Relaxed structures: R-3m YOF(0001) on P-3m1 SnSe2(0001)

1 cell of YOF(0001) on 1 of SnSe2(0001), with [11-20] along [11-20]; the film is strained by +1.3% and +1.3% in the plane and −1.1% along its normal. The learned potential PET-MAD placed the film on the substrate, for up to three pairs of terminations. DFT then relaxed up to 6 Å on each side of the interface, with the rest of the substrate held and the rest of the film rigid, and the same atoms of each slab alone.

The interface (6 F, 6 O, 8 Se, 4 Sn and 6 Y atoms), relaxed in r2SCAN+rVV10:
30
Lattice="3.8345 0 0 -1.9172 3.3208 0 0 0 56" pbc="T T F"
Se 1.925 1.112 7.246
Sn 0.008 0.003 8.814
Se 0.005 2.217 10.387
Se 1.917 1.107 13.42
Sn 0 0 14.996
Se 0 2.214 16.571
Se 1.917 1.107 19.64
Sn 0 0 21.216
Se 0 2.214 22.791
Se 0.004 0.051 25.929
Sn 0.003 2.267 27.499
Se 1.919 1.161 29.056
F 0.008 2.279 31.481
Y 1.926 1.173 32.506
O 0.009 0.066 33.049
O 1.926 1.174 34.738
Y 0.009 0.067 35.282
F 0.009 2.281 36.307
F 0.009 0.068 37.671
Y 0.009 2.281 38.698
O 1.927 1.174 39.237
O 0.009 2.281 40.954
Y 1.927 1.174 41.492
F 0.009 0.067 42.52
F 1.927 1.174 43.881
Y 0.008 0.068 44.92
O 0.01 2.282 45.467
O 0.011 0.067 47.149
Y 0.009 2.28 47.703
F 1.929 1.178 48.737

The strained slab of R-3m YOF(0001) alone (6 F, 6 O and 6 Y atoms), relaxed in r2SCAN+rVV10:
18
Lattice="3.8345 0 0 -1.9172 3.3208 0 0 0 30.72" pbc="T T F"
F 0.014 2.288 6.731
Y 1.929 1.181 7.766
O 0.013 0.074 8.315
O 1.929 1.181 9.998
Y 0.012 0.074 10.545
F 0.011 2.289 11.573
F 0.012 0.075 12.943
Y 0.012 2.288 13.97
O 1.929 1.181 14.509
O 0.012 2.288 16.225
Y 1.929 1.182 16.764
F 0.012 0.074 17.792
F 1.929 1.182 19.153
Y 0.011 0.075 20.192
O 0.013 2.289 20.739
O 0.013 0.074 22.42
Y 0.012 2.288 22.975
F 1.932 1.185 24.009
